Relaxed surfaces of VZn13O14 (P3)

Miller indices refer to the conventional cell with roughly a = 8.6 Å, c = 5.2 Å. A slab's termination, or an adsorbate's site, needn't be the most stable one. Unless it was free, the lattice is the bulk crystal's, which may come from another functional.

A (12-30) slab (42 O, 3 V and 39 Zn atoms, net moment 6.4 μB), relaxed in RPBE with the first 28 atoms held:
84
Lattice="5.3829 0 0 0 23.3064 0 0 0 21.4041" pbc="T T F"
O 2.043 0.002 10.193
O 2.044 3.322 10.191
Zn 0.017 3.356 10.166
Zn 0.014 6.665 10.22
O 2.043 6.664 10.18
Zn 0.017 9.992 10.218
O 2.044 9.987 10.177
Zn 0.017 13.288 10.172
O 2.044 13.326 10.189
O 1.951 16.647 10.186
V 5.378 16.647 10.186
Zn 0.014 20.004 10.163
O 2.043 19.97 10.184
Zn 0.014 23.274 10.174
Zn 2.676 1.663 11.113
Zn 2.696 4.996 11.144
O 4.733 4.996 11.135
Zn 2.696 8.325 11.149
Zn 2.69 11.653 11.147
O 4.73 11.653 11.147
O 4.751 15.065 11.101
O 4.751 18.232 11.098
Zn 2.696 21.639 11.147
O 4.751 1.663 11.241
O 4.733 8.333 11.154
Zn 2.676 14.954 11.165
Zn 2.676 18.342 11.162
O 4.733 21.63 11.151
O 2.041 1.669 7.321
O 2.035 5.009 7.326
O 2.037 11.64 7.324
O 2.056 14.978 7.318
O 2.066 18.309 7.319
O 2.042 21.643 7.329
O 1.945 8.322 7.387
Zn 0.163 11.666 7.548
Zn 0.178 1.662 7.594
Zn 0.164 4.967 7.562
V 0.167 8.319 7.591
Zn 0.186 14.948 7.557
Zn 0.2 18.352 7.565
Zn 0.177 21.659 7.586
Zn 2.677 0.004 8.129
Zn 2.67 3.326 8.133
Zn 2.691 16.643 8.078
Zn 2.686 19.989 8.142
O 4.709 0.01 8.242
O 4.704 3.333 8.229
Zn 2.671 6.604 8.226
O 4.715 6.692 8.178
O 4.715 9.947 8.173
Zn 2.671 10.043 8.226
Zn 2.673 13.31 8.155
O 4.705 13.309 8.206
O 4.717 19.979 8.209
O 4.753 16.649 8.308
V 5.374 1.67 13.084
Zn 0.005 5.038 13.123
O 2.03 5.005 13.129
O 2.02 8.326 13.111
O 2.028 11.646 13.11
O 2.054 14.982 13.12
O 2.053 18.305 13.122
Zn 0.016 21.615 13.122
O 2.038 21.64 13.143
O 1.962 1.67 13.168
Zn 5.371 8.317 13.199
Zn 0 11.631 13.186
Zn 0.039 14.982 13.286
Zn 0.038 18.326 13.288
Zn 2.848 3.368 13.74
Zn 2.879 9.985 13.734
Zn 2.887 13.29 13.731
Zn 2.907 16.639 13.745
Zn 2.877 6.691 13.752
Zn 2.885 19.97 13.77
Zn 2.852 23.284 13.756
O 4.777 0.101 13.895
O 4.77 3.237 13.889
O 4.744 6.63 14.018
O 4.741 9.98 14.013
O 4.754 13.313 13.982
O 4.771 16.656 14.029
O 4.76 20.007 14.013

A (12-30) slab (42 O, 3 V and 39 Zn atoms, net moment 6.4 μB), relaxed in RPBE with the first 42 atoms held:
84
Lattice="5.3829 0 0 0 23.3064 0 0 0 21.4041" pbc="T T F"
O 2.041 1.669 6.071
O 2.035 5.009 6.076
O 1.945 8.322 6.137
O 2.037 11.64 6.074
O 2.056 14.978 6.068
O 2.066 18.309 6.069
O 2.042 21.643 6.079
Zn 0.178 1.662 6.344
Zn 0.164 4.967 6.312
V 0.167 8.319 6.341
Zn 0.163 11.666 6.298
Zn 0.186 14.948 6.307
Zn 0.2 18.352 6.315
Zn 0.177 21.659 6.336
Zn 2.691 16.643 6.828
Zn 2.677 0.004 6.879
Zn 2.67 3.326 6.883
O 4.715 6.692 6.928
O 4.715 9.947 6.923
Zn 2.673 13.31 6.905
Zn 2.686 19.989 6.892
O 4.709 0.01 6.992
O 4.704 3.333 6.979
Zn 2.671 6.604 6.976
Zn 2.671 10.043 6.976
O 4.705 13.309 6.956
O 4.717 19.979 6.959
O 4.753 16.649 7.058
O 2.043 0.002 8.943
O 2.044 3.322 8.941
Zn 0.017 3.356 8.916
O 2.043 6.664 8.93
O 2.044 9.987 8.927
Zn 0.017 13.288 8.922
O 2.044 13.326 8.939
O 1.951 16.647 8.936
V 5.378 16.647 8.936
Zn 0.014 20.004 8.913
O 2.043 19.97 8.934
Zn 0.014 23.274 8.924
Zn 0.014 6.665 8.97
Zn 0.017 9.992 8.968
Zn 2.708 1.662 9.75
Zn 2.716 4.997 9.807
Zn 2.719 8.328 9.832
Zn 2.717 11.655 9.818
O 4.741 11.66 9.85
Zn 2.696 14.968 9.813
O 4.751 15.064 9.782
O 4.752 18.236 9.791
Zn 2.696 18.329 9.813
Zn 2.715 21.635 9.795
O 4.742 4.991 9.862
O 4.737 8.324 9.874
O 4.742 21.632 9.876
O 4.769 1.663 9.954
V 0.023 1.67 11.805
O 2.051 5.004 11.823
O 2.041 8.324 11.814
O 2.055 11.647 11.803
O 2.084 14.985 11.802
O 2.082 18.307 11.806
Zn 0.047 21.619 11.848
O 2.063 21.64 11.829
O 1.989 1.669 11.863
Zn 0.031 5.035 11.853
Zn 0.016 8.313 11.929
Zn 0.034 11.63 11.904
Zn 0.085 14.98 12.027
Zn 0.081 18.333 12.028
Zn 2.873 3.366 12.411
Zn 2.898 6.687 12.441
Zn 2.901 9.985 12.423
Zn 2.914 13.293 12.403
Zn 2.936 16.641 12.416
Zn 2.914 19.972 12.439
Zn 2.879 23.284 12.42
O 4.797 0.1 12.608
O 4.788 3.235 12.605
O 4.761 6.628 12.737
O 4.762 9.982 12.718
O 4.778 13.313 12.686
O 4.797 16.657 12.728
O 4.783 20.008 12.728

A (12-30) slab (42 O, 3 V and 39 Zn atoms, net moment 6.4 μB), relaxed in RPBE with the first 42 atoms held:
84
Lattice="5.3829 0 0 0 23.3064 0 0 0 21.4041" pbc="T T F"
O 4.744 6.63 6.136
O 4.741 9.98 6.142
O 4.771 16.656 6.125
O 4.76 20.007 6.141
O 4.754 13.313 6.172
O 4.777 0.101 6.259
O 4.77 3.237 6.265
Zn 2.848 3.368 6.414
Zn 2.877 6.691 6.403
Zn 2.879 9.985 6.42
Zn 2.887 13.29 6.423
Zn 2.907 16.639 6.409
Zn 2.885 19.97 6.385
Zn 2.852 23.284 6.398
Zn 0.039 14.982 6.868
Zn 0.038 18.326 6.866
O 1.962 1.67 6.986
Zn 0.005 5.038 7.031
O 2.03 5.005 7.025
O 2.02 8.326 7.044
Zn 5.371 8.317 6.955
Zn 0 11.631 6.968
O 2.028 11.646 7.044
O 2.054 14.982 7.034
O 2.053 18.305 7.032
Zn 0.016 21.615 7.032
O 2.038 21.64 7.011
V 5.374 1.67 7.07
O 4.751 1.663 8.913
Zn 2.676 1.663 9.041
Zn 2.696 4.996 9.01
O 4.733 4.996 9.019
Zn 2.696 8.325 9.005
O 4.733 8.333 9
Zn 2.69 11.653 9.007
O 4.73 11.653 9.007
Zn 2.676 14.954 8.989
Zn 2.676 18.342 8.992
Zn 2.696 21.639 9.008
O 4.733 21.63 9.003
O 4.751 15.065 9.053
O 4.751 18.232 9.056
Zn 0.04 9.984 9.844
O 2.049 0.003 9.915
O 2.05 3.324 9.924
Zn 0.033 3.357 9.916
Zn 0.038 6.685 9.853
O 2.06 6.658 9.943
O 2.06 9.989 9.947
Zn 0.022 13.296 9.879
O 2.045 13.327 9.936
V 0.024 16.646 9.875
O 1.959 16.647 9.901
Zn 0.029 19.985 9.9
O 2.049 19.971 9.93
Zn 0.033 23.274 9.914
O 4.781 16.646 11.768
O 4.73 0.009 11.861
O 4.723 3.334 11.873
Zn 2.699 6.609 11.908
O 4.738 6.699 11.925
O 4.738 9.944 11.925
Zn 2.7 10.039 11.908
O 4.726 13.309 11.881
O 4.74 19.975 11.882
Zn 2.703 0.003 11.996
Zn 2.694 3.327 11.992
Zn 2.701 13.307 11.972
Zn 2.734 16.642 12.049
Zn 2.716 19.99 11.981
Zn 0.196 1.664 12.502
Zn 0.183 4.973 12.524
V 0.192 8.323 12.514
Zn 0.184 11.667 12.527
Zn 0.211 14.947 12.512
Zn 0.225 18.344 12.511
Zn 0.197 21.652 12.5
O 1.969 8.323 12.739
O 2.057 1.669 12.788
O 2.051 5.008 12.786
O 2.054 11.64 12.79
O 2.077 14.982 12.786
O 2.089 18.306 12.782
O 2.061 21.642 12.779

A (12-30) slab with N added as an adsorbate (1 N, 42 O, 3 V and 39 Zn atoms, net moment 3.9 μB), relaxed in RPBE with the first 42 atoms held:
85
Lattice="5.3829 0 0 0 23.3064 0 0 0 21.4041" pbc="T T F"
O 4.744 6.63 6.136
O 4.741 9.98 6.142
O 4.771 16.656 6.125
O 4.76 20.007 6.141
O 4.754 13.313 6.172
O 4.777 0.101 6.259
O 4.77 3.237 6.265
Zn 2.848 3.368 6.414
Zn 2.877 6.691 6.403
Zn 2.879 9.985 6.42
Zn 2.887 13.29 6.423
Zn 2.907 16.639 6.409
Zn 2.885 19.97 6.385
Zn 2.852 23.284 6.398
Zn 0.039 14.982 6.868
Zn 0.038 18.326 6.866
O 1.962 1.67 6.986
Zn 0.005 5.038 7.031
O 2.03 5.005 7.025
O 2.02 8.326 7.044
Zn 5.371 8.317 6.955
Zn 0 11.631 6.968
O 2.028 11.646 7.044
O 2.054 14.982 7.034
O 2.053 18.305 7.032
Zn 0.016 21.615 7.032
O 2.038 21.64 7.011
V 5.374 1.67 7.07
O 4.751 1.663 8.913
Zn 2.676 1.663 9.041
Zn 2.696 4.996 9.01
O 4.733 4.996 9.019
Zn 2.696 8.325 9.005
O 4.733 8.333 9
Zn 2.69 11.653 9.007
O 4.73 11.653 9.007
Zn 2.676 14.954 8.989
Zn 2.676 18.342 8.992
Zn 2.696 21.639 9.008
O 4.733 21.63 9.003
O 4.751 15.065 9.053
O 4.751 18.232 9.056
O 2.042 6.655 9.714
Zn 0.11 6.689 9.763
Zn 0.024 9.958 9.839
O 2.061 0.003 9.914
Zn 0.073 3.397 9.908
Zn 0.014 13.284 9.891
O 2.033 13.328 9.922
V 0.021 16.643 9.88
O 1.955 16.649 9.892
Zn 0.032 19.987 9.902
O 2.053 19.972 9.927
Zn 0.044 23.283 9.91
O 2.092 3.327 9.977
O 2.035 9.986 9.974
O 4.977 6.703 11.719
O 4.777 16.629 11.773
O 4.789 0.074 11.87
O 4.852 3.446 11.899
O 4.684 13.243 11.884
O 4.761 19.997 11.891
Zn 2.754 0.064 12.002
O 4.632 9.787 11.96
Zn 2.573 9.888 11.98
Zn 2.651 13.241 11.97
Zn 2.731 20.006 11.983
Zn 2.838 3.473 12.086
Zn 2.72 16.62 12.052
Zn 0.29 1.738 12.471
Zn 0.409 5.086 12.466
Zn 0.089 11.538 12.494
Zn 0.18 14.884 12.492
Zn 0.226 18.34 12.495
Zn 0.229 21.687 12.482
O 1.96 11.581 12.741
O 2.098 21.685 12.747
O 2.153 1.762 12.758
V 5.288 8.157 12.751
O 2.048 14.95 12.75
O 2.094 18.308 12.754
O 1.671 8.358 13.001
O 2.188 5.079 13.101
Zn 2.889 6.804 13.525
N 4.479 7.759 14.137

A (12-30) slab with N added as an adsorbate (1 N, 42 O, 3 V and 39 Zn atoms, net moment 3.9 μB), relaxed in RPBE with the first 42 atoms held:
85
Lattice="5.3829 0 0 0 23.3064 0 0 0 21.4041" pbc="T T F"
O 4.744 6.63 6.136
O 4.741 9.98 6.142
O 4.771 16.656 6.125
O 4.76 20.007 6.141
O 4.754 13.313 6.172
O 4.777 0.101 6.259
O 4.77 3.237 6.265
Zn 2.848 3.368 6.414
Zn 2.877 6.691 6.403
Zn 2.879 9.985 6.42
Zn 2.887 13.29 6.423
Zn 2.907 16.639 6.409
Zn 2.885 19.97 6.385
Zn 2.852 23.284 6.398
Zn 0.039 14.982 6.868
Zn 0.038 18.326 6.866
O 1.962 1.67 6.986
Zn 0.005 5.038 7.031
O 2.03 5.005 7.025
O 2.02 8.326 7.044
Zn 5.371 8.317 6.955
Zn 0 11.631 6.968
O 2.028 11.646 7.044
O 2.054 14.982 7.034
O 2.053 18.305 7.032
Zn 0.016 21.615 7.032
O 2.038 21.64 7.011
V 5.374 1.67 7.07
O 4.751 1.663 8.913
Zn 2.676 1.663 9.041
Zn 2.696 4.996 9.01
O 4.733 4.996 9.019
Zn 2.696 8.325 9.005
O 4.733 8.333 9
Zn 2.69 11.653 9.007
O 4.73 11.653 9.007
Zn 2.676 14.954 8.989
Zn 2.676 18.342 8.992
Zn 2.696 21.639 9.008
O 4.733 21.63 9.003
O 4.751 15.065 9.053
O 4.751 18.232 9.056
O 2.049 0 9.907
O 2.047 3.317 9.906
Zn 0.034 3.372 9.927
O 2.052 6.649 9.902
Zn 0.036 6.693 9.873
Zn 0.038 9.977 9.864
O 2.053 9.998 9.909
Zn 0.024 13.282 9.886
O 2.043 13.335 9.924
V 0.024 16.641 9.875
O 1.959 16.651 9.896
Zn 0.029 19.984 9.9
O 2.049 19.971 9.926
Zn 0.033 23.278 9.915
O 4.789 16.639 11.77
O 4.735 0.018 11.859
O 4.724 3.349 11.876
Zn 2.678 6.647 11.929
O 4.724 6.709 11.87
O 4.724 9.937 11.869
Zn 2.679 10.002 11.929
O 4.729 13.294 11.884
O 4.745 19.975 11.882
Zn 2.706 0.006 11.993
Zn 2.693 3.338 11.989
Zn 2.702 13.295 11.966
Zn 2.739 16.641 12.045
Zn 2.72 19.99 11.977
Zn 0.194 1.687 12.498
Zn 0.157 5.028 12.533
Zn 0.161 11.611 12.534
Zn 0.22 14.921 12.498
Zn 0.229 18.342 12.504
Zn 0.198 21.66 12.496
O 1.883 8.324 12.554
O 2.03 5.006 12.732
V 0.045 8.324 12.736
O 2.034 11.644 12.74
O 2.058 1.668 12.764
O 2.082 14.982 12.766
O 2.092 18.306 12.77
O 2.062 21.642 12.766
N 5.035 8.326 14.255

A (12-30) slab (42 O, 3 V and 39 Zn atoms, net moment 4.9 μB), relaxed in RPBE with the first 42 atoms held:
84
Lattice="5.3829 0 0 0 23.3064 0 0 0 21.4041" pbc="T T F"
O 4.744 6.63 6.136
O 4.741 9.98 6.142
O 4.771 16.656 6.125
O 4.76 20.007 6.141
O 4.754 13.313 6.172
O 4.777 0.101 6.259
O 4.77 3.237 6.265
Zn 2.848 3.368 6.414
Zn 2.877 6.691 6.403
Zn 2.879 9.985 6.42
Zn 2.887 13.29 6.423
Zn 2.907 16.639 6.409
Zn 2.885 19.97 6.385
Zn 2.852 23.284 6.398
Zn 0.039 14.982 6.868
Zn 0.038 18.326 6.866
O 1.962 1.67 6.986
Zn 0.005 5.038 7.031
O 2.03 5.005 7.025
O 2.02 8.326 7.044
Zn 5.371 8.317 6.955
Zn 0 11.631 6.968
O 2.028 11.646 7.044
O 2.054 14.982 7.034
O 2.053 18.305 7.032
Zn 0.016 21.615 7.032
O 2.038 21.64 7.011
V 5.374 1.67 7.07
O 4.751 1.663 8.913
Zn 2.676 1.663 9.041
Zn 2.696 4.996 9.01
O 4.733 4.996 9.019
Zn 2.696 8.325 9.005
O 4.733 8.333 9
Zn 2.69 11.653 9.007
O 4.73 11.653 9.007
Zn 2.676 14.954 8.989
Zn 2.676 18.342 8.992
Zn 2.696 21.639 9.008
O 4.733 21.63 9.003
O 4.751 15.065 9.053
O 4.751 18.232 9.056
Zn 0.132 6.679 9.706
O 2.057 6.657 9.728
Zn 0.035 9.966 9.816
O 2.062 0.003 9.915
Zn 0.079 3.399 9.92
Zn 0.013 13.289 9.891
O 2.032 13.325 9.925
V 0.021 16.644 9.879
O 1.955 16.648 9.894
Zn 0.033 19.988 9.902
O 2.053 19.971 9.929
Zn 0.045 23.284 9.907
O 2.094 3.328 9.972
O 2.035 9.98 9.996
O 5.057 6.681 11.703
O 4.775 16.638 11.772
O 4.792 0.076 11.868
O 4.862 3.45 11.911
O 4.678 13.262 11.884
O 4.762 20.001 11.891
Zn 2.758 0.066 12.001
O 4.601 9.836 11.969
Zn 2.512 9.855 12.027
Zn 2.646 13.242 11.97
Zn 2.731 20.008 11.984
Zn 2.845 3.49 12.115
Zn 2.718 16.622 12.052
Zn 0.299 1.735 12.467
Zn 0.085 11.576 12.516
Zn 0.177 14.902 12.496
Zn 0.226 18.346 12.497
Zn 0.232 21.689 12.48
Zn 0.434 5.051 12.557
V 5.213 8.174 12.593
O 2.101 21.688 12.749
O 2.161 1.765 12.759
O 1.956 11.583 12.759
O 2.046 14.952 12.755
O 2.095 18.311 12.758
O 2.23 5.106 13.104
O 1.498 8.414 13.153
Zn 3.015 6.891 13.402
